Relaxed structures from a DFT study of interstitial H near the interface of amorphous Al2O3 on amorphous InGaZn4O7

They can include metastable forms and reference structures, such as a clean host or a free molecule. Learned potentials proposed many of the starting structures, and made any amorphous part.

A periodic cell (Al52Ga11HIn11O155Zn44, charge +1), relaxed in r2SCAN:
274
Lattice="11 0 0 0 11 0 0 0 25.5228" pbc="T T T"
Al 3.621 1.347 0.053
Zn 3.574 4.425 0.059
Zn 0.531 1.271 0.214
O 5.591 4.017 0.194
O 8.521 7.694 0.151
Zn 5.028 8.668 0.341
Al 10.765 4.53 0.397
Zn 2.196 6.992 0.414
Ga 6.652 0.497 0.491
Zn 10.471 7.91 0.453
O 7.056 9.744 0.555
In 7.347 5.824 0.711
O 3.164 8.852 0.795
O 2.954 5.604 1.444
O 5.889 7.267 1.406
Zn 8.632 2.096 1.632
O 3.978 1.867 1.706
O 10.456 1.489 1.873
O 6.859 1.288 2.14
O 7.808 3.85 2.052
O 0.857 7.585 2.099
In 7.726 8.438 2.106
O 10.87 4.445 2.164
In 5.721 3.162 2.304
Zn 4.415 6.518 2.415
O 8.39 6.472 2.508
Zn 1.352 5.695 2.634
Zn 2.387 8.901 2.657
Zn 10.776 10.813 2.834
O 9.552 9.296 2.937
O 1.705 10.675 2.998
Ga 3.067 0.947 3.065
Zn 0.346 2.735 3.21
O 4.884 4.869 3.311
In 8.926 4.788 3.628
Zn 10.573 7.732 3.627
O 6.959 9.567 3.648
O 3.785 7.904 3.655
O 2.183 2.428 3.81
O 4.405 10.973 3.843
Zn 6.299 0.596 3.895
O 5.519 2.508 4.388
O 1.972 5.46 4.47
Zn 5.286 8.922 4.466
Ga 8.641 9.993 4.592
O 10.198 3.335 4.715
In 3.438 3.834 4.694
O 10.28 0.131 4.788
Zn 5.76 5.735 4.827
O 9.972 6.271 4.935
O 0.948 8.371 4.924
Zn 2.624 7.295 5.127
O 7.584 5.004 5.296
O 7.683 0.419 5.361
Zn 0.967 10.304 5.372
O 6.355 7.372 5.572
Zn 4.3 0.494 5.727
In 0.379 4.809 5.745
O 8.954 8.594 5.737
Zn 9.442 1.562 5.918
Ga 8.13 6.848 5.905
O 4.669 4.66 6.1
O 2.454 0.235 6.21
In 6.466 3.229 6.198
O 5.102 9.751 6.213
O 1.861 3.584 6.654
In 10.73 7.928 6.68
O 3.288 7.738 6.869
Zn 6.668 10.802 6.935
O 5.41 1.452 7.038
Zn 1.562 1.661 7.048
O 8.213 2.45 7.151
Zn 5.391 8.16 7.275
O 0.594 6.141 7.421
O 0.757 9.535 7.442
Zn 2.838 9.595 7.447
O 10.732 1.494 7.576
O 8.807 6.917 7.712
Zn 4.699 5.114 7.987
O 6.26 4.026 8.22
Zn 2.371 6.779 8.236
O 6.785 9.59 8.432
Zn 9.726 2.87 8.539
Ga 1.996 3.843 8.522
O 5.623 6.746 8.545
Zn 4.263 1.193 8.586
Zn 0.062 10.872 8.654
Zn 7.021 2.343 8.801
O 2.588 2.128 8.892
Zn 7.303 5.61 8.882
O 3.876 10.307 8.934
Zn 10.261 5.715 8.957
O 3.135 5.13 9.135
In 8.382 8.504 9.199
O 8.806 4.471 9.332
O 0.414 4.009 9.409
O 9.542 10.155 9.697
O 2.334 7.763 9.83
O 5.715 1.39 9.938
O 8.591 2.046 10.072
Zn 5.712 10.223 10.075
O 10.422 7.171 10.227
O 1.184 10.984 10.258
O 7.54 7.058 10.429
Zn 5.534 7.276 10.403
In 2.859 9.617 10.701
Ga 8.575 0.379 10.827
In 2.163 1.71 10.985
Ga 1.067 7.282 11.042
Ga 8.441 3.683 11.106
Zn 3.471 5.117 11.232
O 4.774 8.838 11.246
O 6.617 3.916 11.327
O 7.207 10.33 11.328
Ga 5.427 2.483 11.382
Zn 0.427 4.405 11.375
Zn 10.807 10.012 11.423
O 3.723 3.196 11.518
Zn 8.985 6.946 11.75
O 3.501 0.323 11.812
O 9.623 4.95 11.828
O 4.945 6.142 11.946
O 1.704 5.79 12.029
O 1.2 8.82 12.043
O 9.778 0.43 12.204
O 0.733 2.671 12.157
O 9.41 8.648 12.645
Zn 6.479 5.307 12.76
O 8.457 2.653 12.87
Zn 4.742 7.845 12.984
Zn 7.755 9.583 13.021
O 5.649 1.627 13.114
Ga 10.188 1.999 13.136
Al 4.134 0.542 13.414
O 8.01 6.233 13.601
Zn 0.018 8.589 13.691
Zn 9.676 5.284 13.787
O 3.013 7.539 13.869
Zn 4.308 3.28 14.03
Al 2.004 6.083 14.013
Ga 7.114 2.431 14.101
Zn 1.58 2.691 14.143
O 6.347 8.323 14.098
O 2.718 4.439 14.216
O 0.221 6.67 14.22
O 3.206 1.674 14.286
O 6.181 4.079 14.317
O 4.231 9.988 14.323
O 0.218 1.251 14.412
O 10.518 3.721 14.381
O 7.213 10.641 14.594
O 1.24 9.624 14.836
Al 2.863 8.925 14.935
Al 7.58 7.315 14.959
Al 5.791 9.764 15.238
Al 0.372 0.003 15.552
O 7.799 1.898 15.75
O 9.05 7.828 15.835
O 9.715 10.427 15.947
Al 8.132 0.191 15.962
Al 5.888 4.777 16.04
O 4.348 5.707 15.997
O 1.825 6.023 15.986
Al 0.182 6.714 16.049
O 4.58 3.259 16.138
Al 10.743 3.768 16.101
Al 2.961 4.444 16.131
O 6.842 6.368 16.23
O 1.483 3.266 16.253
O 5.317 0.169 16.537
O 10.09 5.417 16.564
O 3.188 8.422 16.586
O 6.359 8.906 16.689
O 7.378 4.149 16.971
Al 9.732 8.973 16.96
O 0.901 0.533 17.065
Al 4.821 1.792 17.083
O 0.329 8.193 17.071
O 9.844 2.854 17.239
Al 3.496 6.507 17.388
Al 1.598 2.006 17.524
Al 7.947 2.531 17.517
Al 8.512 5.396 17.492
O 7.729 0.032 17.714
Al 6.405 7.472 17.786
Al 1.922 8.662 17.822
O 3.271 1.552 17.931
O 3.065 4.734 17.921
Al 6.069 10.255 17.955
O 6.148 2.332 18.195
O 5.01 6.572 18.427
O 7.77 6.623 18.556
O 2.416 7.207 18.627
O 9.477 9.448 18.661
O 2.21 10.041 18.842
O 1.077 2.944 18.931
O 8.766 1.916 19.105
Al 10.176 3.09 19.093
O 9.157 4.593 19.061
O 5.975 8.838 19.073
Al 8.93 0.153 19.231
Al 3.311 0.359 19.24
O 5.07 0.138 19.305
Al 2.497 4.186 19.466
Al 5.728 3.102 19.705
O 6.437 4.698 20.039
Al 10.005 8.515 20.047
O 3.927 3.106 20.104
O 1.132 5.296 20.072
Al 8.172 5.649 20.103
Al 5.175 5.938 20.066
O 0.728 8.416 20.161
O 10.675 0.262 20.269
Al 2.019 6.967 20.334
O 9.344 7.001 20.448
Al 1.181 10.149 20.423
O 3.56 5.583 20.644
Al 5.026 8.656 20.56
O 7.749 10.817 20.56
Al 6.089 0.346 20.812
O 2.448 0.425 20.798
O 10.5 3.047 20.957
O 3.302 8.341 20.994
O 5.899 2.065 21.14
O 5.835 7.167 21.182
Al 0.573 4.36 21.421
O 9.517 9.193 21.637
Al 10.739 1.436 21.669
O 5.3 10.002 21.654
Al 4.253 2.622 21.838
O 8.325 5.573 21.98
O 2.178 3.762 22.063
O 1.821 6.637 22.152
Al 9.017 7.327 22.163
Al 8.392 10.479 22.227
O 0.949 10.067 22.377
O 9.233 1.131 22.536
Al 3.267 5.337 22.51
Al 2.347 0.312 22.589
O 3.955 1.149 22.787
O 4.706 4.079 22.813
Al 2.963 8.064 22.764
O 1.067 1.617 22.941
O 6.841 0.313 23.046
O 10.752 4.819 22.953
O 7.618 7.971 22.973
Al 5.965 7.239 23.06
Al 8.964 4.547 23.183
O 4.204 6.819 23.18
O 10.416 7.493 23.273
O 7.565 3.38 23.387
Al 10.61 9.31 23.375
Al 5.069 10.572 23.381
O 3.254 9.832 23.499
Al 7.901 1.642 23.564
Al 0.8 6.362 23.667
Al 1.674 3.238 23.788
O 8.967 9.948 23.9
Al 6.034 4.243 23.968
O 2.245 5.086 24.108
O 5.747 8.871 24.091
O 6.576 5.892 24.173
O 1.913 7.853 24.248
Al 7.699 8.881 24.548
O 3.075 2.763 24.774
Al 2.102 9.572 25.015
O 5.045 0.405 25.095
O 0.416 3.12 25.124
O 9.056 4.542 25.123
O 0.278 9.541 25.107
O 8.011 1.576 25.31
H 8.584 3.706 25.313
O 0.239 6.122 25.415
O 2.175 0.331 25.474

A periodic cell (Al52Ga11HIn11O155Zn44, charge +1), relaxed in r2SCAN:
274
Lattice="11 0 0 0 11 0 0 0 25.5228" pbc="T T T"
Zn 3.446 4.398 0.03
O 2.135 0.306 0.056
Al 3.557 1.32 0.112
Zn 0.498 1.306 0.215
O 8.57 7.776 0.17
Al 10.694 4.563 0.342
Zn 2.231 7.005 0.422
Zn 10.525 7.901 0.433
Zn 5.08 8.594 0.383
Ga 6.642 0.487 0.544
In 7.629 5.847 0.647
O 6.991 9.724 0.599
O 3.208 8.849 0.797
Zn 8.601 2.31 1.449
O 3.022 5.6 1.429
O 6.018 7.167 1.428
O 3.976 1.909 1.734
O 10.391 1.547 1.85
O 7.684 3.985 2.055
O 10.852 4.457 2.129
O 0.896 7.592 2.09
In 7.758 8.442 2.135
O 6.871 1.348 2.16
Zn 4.485 6.496 2.419
In 5.711 3.138 2.501
O 8.701 6.569 2.517
Zn 1.356 5.681 2.588
Zn 2.386 8.911 2.656
Zn 10.741 10.889 2.83
O 9.552 9.348 2.964
O 1.685 10.684 3.039
Ga 3.052 0.959 3.097
Zn 0.321 2.769 3.178
O 4.833 4.844 3.38
In 8.924 4.82 3.644
Zn 10.518 7.688 3.552
O 3.804 7.888 3.632
O 6.962 9.548 3.675
O 2.155 2.445 3.807
O 4.414 10.97 3.815
Zn 6.335 0.537 3.883
O 5.483 2.443 4.493
O 1.921 5.471 4.457
Zn 5.27 8.92 4.481
Ga 8.673 10.002 4.622
O 10.184 3.371 4.7
O 10.296 0.161 4.803
In 3.347 3.85 4.781
Zn 5.713 5.742 4.897
O 0.925 8.371 4.861
O 9.932 6.301 5.022
Zn 2.601 7.302 5.095
O 7.546 5 5.275
Zn 1.015 10.316 5.299
O 7.688 0.415 5.374
O 6.359 7.379 5.588
Zn 4.351 0.558 5.706
In 0.344 4.828 5.767
O 8.936 8.632 5.815
Zn 9.448 1.563 5.934
Ga 8.134 6.86 5.936
O 4.643 4.647 6.144
O 2.491 0.273 6.16
In 6.473 3.235 6.234
O 5.074 9.767 6.217
O 1.847 3.591 6.642
In 10.758 7.952 6.638
O 3.287 7.732 6.833
Zn 6.672 10.79 6.944
Zn 1.562 1.645 7.047
O 5.448 1.446 7.088
O 8.232 2.467 7.157
Zn 5.399 8.174 7.29
O 0.59 6.166 7.427
O 0.802 9.552 7.397
Zn 2.889 9.617 7.387
O 10.741 1.496 7.584
O 8.766 6.888 7.743
Zn 4.701 5.107 8.033
O 6.269 4.03 8.243
Zn 2.38 6.798 8.224
O 6.774 9.568 8.43
Ga 1.995 3.843 8.519
Zn 4.264 1.186 8.603
Zn 9.735 2.871 8.552
O 5.609 6.752 8.554
Zn 0.077 10.852 8.632
Zn 7.019 2.333 8.811
O 2.587 2.127 8.875
Zn 7.314 5.624 8.884
O 3.878 10.299 8.926
Zn 10.251 5.725 8.951
O 3.118 5.136 9.139
In 8.382 8.5 9.208
O 8.807 4.468 9.345
O 0.409 4.01 9.398
O 9.549 10.154 9.676
O 2.334 7.759 9.829
O 5.716 1.379 9.954
O 8.588 2.041 10.072
Zn 5.711 10.216 10.079
O 10.415 7.173 10.229
O 1.187 10.981 10.244
O 7.534 7.058 10.441
Zn 5.532 7.275 10.412
In 2.859 9.613 10.691
Ga 8.582 0.371 10.818
In 2.159 1.706 10.979
Ga 1.064 7.281 11.037
Ga 8.435 3.68 11.108
Zn 3.463 5.112 11.241
O 6.612 3.911 11.336
O 4.771 8.839 11.251
O 7.223 10.305 11.312
Ga 5.421 2.48 11.389
Zn 0.418 4.402 11.366
Zn 10.811 10.011 11.411
O 3.715 3.19 11.498
O 3.493 0.319 11.813
O 9.618 4.946 11.831
Zn 8.983 6.943 11.757
O 4.939 6.137 11.95
O 1.694 5.786 12.023
O 1.199 8.82 12.035
O 0.73 2.669 12.15
O 9.783 0.427 12.193
O 9.407 8.649 12.641
Zn 6.474 5.305 12.765
O 8.456 2.644 12.869
Zn 4.739 7.84 12.987
Zn 7.751 9.576 13.02
O 5.645 1.623 13.119
Ga 10.188 1.994 13.132
Al 4.129 0.535 13.414
O 8.005 6.229 13.603
Zn 0.016 8.591 13.682
Zn 9.669 5.275 13.786
O 3.003 7.534 13.858
Zn 4.314 3.271 14.047
Al 1.991 6.079 14.001
Ga 7.115 2.426 14.102
Zn 1.581 2.687 14.134
O 6.345 8.314 14.103
O 2.723 4.438 14.199
O 0.204 6.67 14.2
O 3.206 1.669 14.29
O 6.187 4.075 14.323
O 4.23 9.981 14.323
O 0.219 1.241 14.402
O 10.516 3.714 14.378
O 7.211 10.633 14.592
O 1.239 9.618 14.834
Al 2.86 8.917 14.927
Al 7.581 7.308 14.964
Al 5.789 9.755 15.242
Al 0.367 10.995 15.547
O 7.796 1.889 15.751
O 9.06 7.817 15.832
O 9.712 10.418 15.949
Al 8.128 0.181 15.963
Al 5.891 4.776 16.045
O 4.351 5.713 15.984
O 1.804 6.016 15.954
Al 0.162 6.716 16.029
O 4.585 3.26 16.142
Al 10.746 3.769 16.098
Al 2.952 4.459 16.111
O 1.487 3.263 16.237
O 6.848 6.364 16.239
O 5.322 0.16 16.538
O 10.088 5.412 16.569
O 3.192 8.41 16.577
O 6.364 8.897 16.694
O 7.379 4.145 16.983
Al 9.73 8.964 16.965
O 0.895 0.53 17.058
Al 4.826 1.787 17.078
O 0.328 8.186 17.063
O 9.843 2.854 17.234
Al 3.518 6.512 17.386
Al 1.606 2 17.502
Al 7.949 2.523 17.516
Al 8.521 5.38 17.515
O 7.729 0.019 17.714
Al 6.425 7.462 17.795
Al 1.92 8.649 17.807
O 3.273 1.534 17.913
O 3.056 4.752 17.893
Al 6.07 10.245 17.96
O 6.151 2.322 18.194
O 5.027 6.557 18.425
O 7.782 6.608 18.576
O 2.427 7.207 18.62
O 9.464 9.422 18.669
O 2.2 10.028 18.828
O 1.085 2.945 18.903
O 8.773 1.901 19.096
Al 10.184 3.073 19.084
O 9.166 4.578 19.08
O 5.984 8.826 19.08
Al 8.925 0.137 19.228
Al 3.306 0.341 19.221
O 5.063 0.119 19.307
Al 2.489 4.186 19.424
Al 5.726 3.107 19.697
O 3.92 3.128 20.047
O 6.449 4.696 20.062
O 1.144 5.288 20.066
Al 8.184 5.619 20.143
Al 5.192 5.946 20.074
Al 9.99 8.492 20.063
O 0.717 8.397 20.154
O 10.664 0.237 20.26
Al 2.027 6.965 20.325
Al 1.175 10.131 20.406
O 9.335 6.98 20.485
O 3.566 5.609 20.628
Al 5.033 8.662 20.569
O 7.739 10.816 20.558
O 2.434 0.427 20.773
Al 6.079 0.354 20.821
O 10.53 3.019 20.935
O 3.301 8.361 20.988
O 5.857 2.069 21.126
O 5.846 7.173 21.2
Al 0.595 4.331 21.402
Al 10.736 1.415 21.655
O 9.502 9.178 21.653
O 5.295 10.005 21.667
Al 4.177 2.642 21.789
O 2.219 3.714 22.031
O 8.357 5.544 22.05
O 1.832 6.644 22.143
Al 9.014 7.293 22.203
Al 8.388 10.486 22.223
O 0.953 10.049 22.355
O 9.239 1.116 22.531
Al 3.284 5.353 22.479
Al 2.344 0.308 22.563
O 4.716 4.107 22.719
O 3.939 1.165 22.76
Al 2.96 8.084 22.754
O 1.058 1.598 22.936
O 6.833 0.33 23.029
O 10.824 4.788 22.951
O 7.62 7.929 23.035
Al 5.95 7.255 23.092
O 4.199 6.841 23.171
O 7.606 3.368 23.327
Al 9.023 4.553 23.308
O 10.429 7.481 23.289
Al 10.605 9.305 23.365
Al 5.062 10.612 23.385
O 3.247 9.87 23.515
Al 7.914 1.647 23.562
Al 0.829 6.356 23.661
Al 1.643 3.226 23.758
Al 6.112 4.269 23.765
O 8.956 9.956 23.899
O 2.275 5.064 24.06
O 5.741 8.896 24.109
O 6.482 5.887 24.25
O 1.94 7.86 24.244
Al 7.692 8.907 24.561
O 3.028 2.715 24.777
Al 2.11 9.569 25.024
O 5.045 0.503 25.101
O 0.404 3.138 25.106
O 9.087 4.713 25.103
O 0.287 9.539 25.083
O 7.975 1.513 25.299
H 5.383 2.757 25.312
O 5.54 3.704 25.439
O 0.354 6.132 25.431

A periodic cell (Al52Ga11HIn11O155Zn44, charge -1), relaxed in r2SCAN:
274
Lattice="11 0 0 0 11 0 0 0 25.5228" pbc="T T T"
Al 3.631 1.336 0
Zn 3.609 4.45 0.031
Zn 0.541 1.354 0.176
O 8.499 7.653 0.197
O 5.589 4.139 0.303
Al 10.659 4.602 0.379
Zn 2.217 6.984 0.415
Zn 10.465 7.874 0.433
Zn 5.081 8.691 0.406
Ga 6.649 0.486 0.479
In 7.346 5.7 0.528
O 7.009 9.706 0.589
O 3.191 8.855 0.804
Zn 8.601 2.327 1.375
O 5.998 7.183 1.44
O 2.973 5.605 1.464
O 3.962 1.866 1.668
O 10.426 1.593 1.821
O 6.859 1.377 2.091
O 7.784 4.017 2.086
O 0.881 7.612 2.102
In 7.743 8.406 2.124
O 10.837 4.503 2.174
In 5.704 3.212 2.289
Zn 4.445 6.517 2.392
Zn 1.347 5.718 2.616
Zn 2.353 8.908 2.639
O 8.816 6.738 2.819
Zn 10.714 10.935 2.78
O 9.524 9.435 2.925
Ga 3.061 0.968 3.026
O 1.673 10.7 3.038
Zn 0.337 2.79 3.166
O 4.863 4.892 3.36
Zn 10.459 7.72 3.523
O 3.789 7.914 3.638
O 6.94 9.57 3.648
In 8.972 4.838 3.651
Zn 6.318 0.607 3.813
O 2.174 2.445 3.795
O 4.4 10.992 3.816
O 5.489 2.509 4.386
Zn 5.265 8.954 4.446
O 1.944 5.462 4.483
Ga 8.653 10.018 4.584
O 10.215 3.357 4.723
In 3.432 3.851 4.678
O 10.297 0.178 4.799
O 0.917 8.38 4.838
Zn 5.745 5.761 4.855
Zn 2.601 7.299 5.086
O 9.974 6.269 5.199
Zn 1.036 10.333 5.179
O 7.671 0.443 5.335
O 7.563 5.004 5.275
O 6.369 7.384 5.601
Zn 4.31 0.544 5.685
In 0.387 4.803 5.803
O 8.938 8.648 5.792
Zn 9.45 1.587 5.902
Ga 8.155 6.859 5.914
O 4.654 4.656 6.118
O 2.454 0.241 6.178
In 6.468 3.244 6.172
O 5.062 9.766 6.209
In 10.77 7.931 6.602
O 1.858 3.568 6.683
O 3.276 7.724 6.842
Zn 6.657 10.803 6.891
O 5.411 1.467 7.041
Zn 1.54 1.641 7.035
O 8.217 2.462 7.143
Zn 5.369 8.156 7.248
Zn 2.846 9.604 7.393
O 0.62 6.164 7.487
O 0.796 9.479 7.479
O 10.727 1.487 7.605
O 8.738 6.904 7.76
Zn 4.704 5.119 7.995
O 6.28 4.048 8.213
Zn 2.377 6.803 8.251
O 6.769 9.637 8.429
Zn 9.72 2.873 8.544
Ga 2.001 3.835 8.541
Zn 4.254 1.181 8.571
O 5.604 6.768 8.555
Zn 0.066 10.833 8.631
Zn 7.003 2.344 8.777
Zn 7.325 5.64 8.843
O 2.587 2.115 8.906
O 3.864 10.298 8.923
Zn 10.27 5.735 8.959
O 3.144 5.12 9.151
In 8.351 8.518 9.155
O 8.818 4.482 9.347
O 0.421 3.998 9.436
O 9.531 10.146 9.695
O 5.7 1.403 9.935
O 2.397 7.716 9.892
O 8.569 2.051 10.07
Zn 5.708 10.237 10.074
O 10.448 7.148 10.277
O 1.175 10.972 10.258
O 7.538 7.089 10.437
Zn 5.532 7.286 10.411
In 2.857 9.616 10.688
Ga 8.573 0.382 10.819
In 2.146 1.705 10.987
Ga 8.43 3.69 11.102
Ga 1.092 7.268 11.075
Zn 3.473 5.121 11.23
O 6.608 3.917 11.347
O 4.779 8.855 11.258
O 7.191 10.366 11.347
Ga 5.416 2.486 11.386
Zn 0.415 4.41 11.387
Zn 10.794 9.99 11.41
O 3.713 3.197 11.532
Zn 8.986 6.958 11.746
O 3.49 0.321 11.815
O 9.609 4.943 11.852
O 4.942 6.15 11.96
O 1.708 5.774 12.066
O 1.2 8.822 12.053
O 9.788 0.436 12.184
O 0.727 2.671 12.172
O 9.401 8.661 12.658
Zn 6.475 5.312 12.776
O 8.447 2.646 12.88
Zn 4.734 7.858 12.991
Zn 7.738 9.591 13.027
O 5.635 1.63 13.123
Ga 10.178 1.995 13.136
Al 4.123 0.539 13.416
O 8.003 6.244 13.614
Zn 0.013 8.591 13.697
Zn 9.665 5.29 13.805
O 3.01 7.537 13.889
Zn 4.299 3.272 14.048
Al 2.004 6.076 14.039
Ga 7.106 2.428 14.114
O 6.343 8.34 14.102
Zn 1.565 2.69 14.156
O 2.709 4.428 14.238
O 0.218 6.678 14.238
O 3.188 1.666 14.286
O 6.173 4.077 14.331
O 4.226 9.991 14.336
O 0.194 1.252 14.423
O 10.514 3.73 14.403
O 7.202 10.658 14.604
O 1.235 9.634 14.834
Al 7.564 7.323 14.975
Al 2.855 8.93 14.951
Al 5.785 9.775 15.261
Al 0.358 0.001 15.56
O 7.792 1.903 15.764
O 9.04 7.823 15.851
O 9.701 10.423 15.948
Al 8.12 0.194 15.982
O 4.322 5.685 16.014
O 1.814 6.012 16.001
O 4.575 3.241 16.149
Al 10.744 3.766 16.125
Al 5.881 4.782 16.056
Al 0.179 6.719 16.067
Al 2.952 4.421 16.157
O 6.777 6.388 16.212
O 1.479 3.247 16.268
O 5.313 0.165 16.56
O 10.1 5.418 16.592
O 3.175 8.435 16.599
O 6.378 8.915 16.7
O 7.388 4.164 16.975
Al 9.721 8.975 16.975
O 0.893 0.53 17.068
Al 4.82 1.788 17.114
O 0.326 8.207 17.072
O 9.833 2.861 17.26
Al 3.48 6.48 17.415
Al 7.94 2.536 17.536
Al 1.6 1.992 17.552
Al 8.548 5.364 17.552
O 7.722 0.044 17.729
Al 6.396 7.458 17.788
Al 1.917 8.675 17.849
O 3.048 4.71 17.945
O 3.272 1.535 17.951
Al 6.069 10.258 17.991
O 6.149 2.342 18.206
O 5.003 6.545 18.429
O 7.756 6.595 18.552
O 2.391 7.199 18.624
O 9.476 9.472 18.664
O 1.074 2.929 18.946
O 2.213 10.059 18.86
O 8.753 1.923 19.122
Al 10.182 3.078 19.133
O 9.174 4.592 19.099
O 5.95 8.816 19.067
O 5.088 0.143 19.345
Al 8.917 0.162 19.267
Al 3.327 0.364 19.289
Al 2.511 4.178 19.521
Al 5.742 3.064 19.749
O 3.94 3.061 20.129
O 6.453 4.666 20.051
O 1.112 5.292 20.076
Al 5.182 5.895 20.067
Al 9.992 8.558 20.069
Al 8.188 5.645 20.157
O 0.717 8.439 20.153
O 10.645 0.272 20.3
Al 2.002 6.961 20.338
O 9.308 7.054 20.421
Al 1.164 10.172 20.448
O 3.549 5.554 20.61
Al 5.017 8.606 20.563
O 7.743 10.775 20.57
O 2.432 0.432 20.823
Al 6.097 0.299 20.909
O 10.499 3.041 20.971
O 3.289 8.309 20.966
O 5.916 2.033 21.179
O 5.852 7.125 21.162
Al 0.557 4.363 21.44
Al 10.66 1.448 21.736
O 9.513 9.197 21.671
O 5.247 9.941 21.661
Al 4.275 2.596 21.892
O 8.453 5.585 21.991
O 2.163 3.762 22.051
O 1.823 6.639 22.141
Al 9.037 7.324 22.169
Al 8.388 10.486 22.28
O 0.928 10.077 22.394
Al 3.288 5.321 22.501
Al 2.313 0.326 22.621
O 9.143 1.123 22.56
O 3.93 1.119 22.816
O 4.687 4.1 22.764
Al 2.967 8.054 22.752
O 6.799 0.222 22.991
O 1.023 1.63 22.978
O 10.826 4.826 22.997
O 7.622 7.895 23.011
O 4.202 6.817 23.133
Al 5.973 7.14 23.06
O 7.736 3.442 23.278
Al 9.011 4.634 23.339
O 10.438 7.487 23.281
Al 10.602 9.301 23.406
Al 5.049 10.491 23.407
Al 7.692 1.721 23.542
O 3.242 9.81 23.49
Al 0.832 6.358 23.676
Al 1.652 3.295 23.801
Al 6.064 3.981 23.94
O 8.951 9.891 23.936
H 5.929 2.302 24.067
O 2.294 5.102 24.099
O 6.514 5.737 24.068
O 5.747 8.795 24.11
O 1.942 7.848 24.243
Al 7.675 8.831 24.568
O 3.064 2.773 24.766
Al 2.11 9.557 25.017
O 4.999 0.256 25.148
O 9.064 4.763 25.147
O 0.287 9.507 25.12
O 0.424 3.202 25.153
O 8.037 1.444 25.258
O 2.156 0.335 25.445
O 0.342 6.154 25.447
